Computed properties of Ca2SnGeCl8 (P-1)

This crystal was modelled from CaSnCl4 (C2/m; itself a constructed crystal) by replacing 50% of the Sn by Ge in an ordered pattern.

How was it computed?
Structure relaxed by r2SCAN+rVV10 in our DFT code. Also run on that structure: the hybrid HSE06 (VASP). Relaxed separately: rVV10 (our DFT code).

Computing times, on virtual CPUs of a shared AMD EPYC server
Method | k-points | One run
r2SCAN+rVV10 (our DFT code) | 4×4×4 | 44 s on 2 CPUs
rVV10 (our DFT code) | 4×4×4 | 61 s on 1 CPU
r2SCAN+rVV10 (our DFT code, second run) | 4×4×4 | 49 s on 1 CPU
HSE06 (VASP) | 3×2×2 | not given
HSEsol (our DFT code) | 3×2×2 | 64 s on 1 CPU
HSE06+BSE (VASP) | 4×4×4 | not given
One run is the wall time to compute the 12-atom cell from scratch, at fixed geometry with those k-points, plus any analysis of its bands, orbitals and charges, which differs between methods. The time of a method with +BSE in its name includes its semilocal bands and screening, but not the run whose gap it borrows.

Where are the atoms?
The crystal is triclinic (P-1). Its primitive cell in POSCAR format:
Ca2SnGeCl8
1.0
6.7373 2.0271 -0.2365
3.2725 -2.0337 5.9188
0.0048 -8.1241 0.001
Cl Ca Ge Sn
8 2 1 1
Direct
0.4547 0.7938 0.6523
0.456 0.7965 0.1774
0.544 0.2035 0.8226
0.5453 0.2062 0.3477
0.0304 0.7191 0.8283
0.0509 0.706 0.3359
0.9491 0.294 0.6641
0.9696 0.2809 0.1717
0 0 0
0 0 0.5
0.5 0.5 0.5
0.5 0.5 0

What is known of its stability?
At 0 K, r2SCAN+rVV10 finds it unstable, with imaginary vibration at the zone centre (down to 91i cm⁻¹).

What does the calculation predict?
Band gap (eV): r2SCAN+rVV10 gives 3.07, HSE06 gives 3.73, rVV10 gives 2.77
Formation energy (eV/atom): r2SCAN+rVV10 gives −1.885, rVV10 gives −1.863
Volume per atom (Å³): r2SCAN+rVV10 gives 27.52, rVV10 gives 27.69
Bulk modulus (GPa): rVV10 gives 20

In r2SCAN+rVV10 the gap is indirect; the valence edge is mainly Cl p and Sn s; the conduction edge is mainly Sn p and Ge p. Local-orbital LDA in the program CP2K disagrees on the volume per atom, giving 25.33 Å³. Excitons were added by the Bethe-Salpeter equation (HSE06+BSE, in VASP), on PBEsol bands moved rigidly to the gap of HSE06. A supercell's folded zone can make an indirect gap and its exciton count as direct. In tests, such excitons' binding energies lay up to 35% above those of published calculations. The ions are held still. In a polar crystal their screening weakens the real binding, at times severalfold if it is well under 1 eV. The equation's k-mesh and limited bands can put its refractive index 5% off, or 10% near the absorption edge. HSE06's gap is often 1 to 3 eV too narrow in a wide-gap crystal, and about 1 eV in a thin film, which puts the excitons too low by as much, and an index up to 15% too high. In HSE06+BSE, the lowest direct exciton's binding energy is 0.67 eV and the mean refractive index at 589 nm is 2.18. The binding energy counts from the smallest direct gap, and that exciton is dark or weak.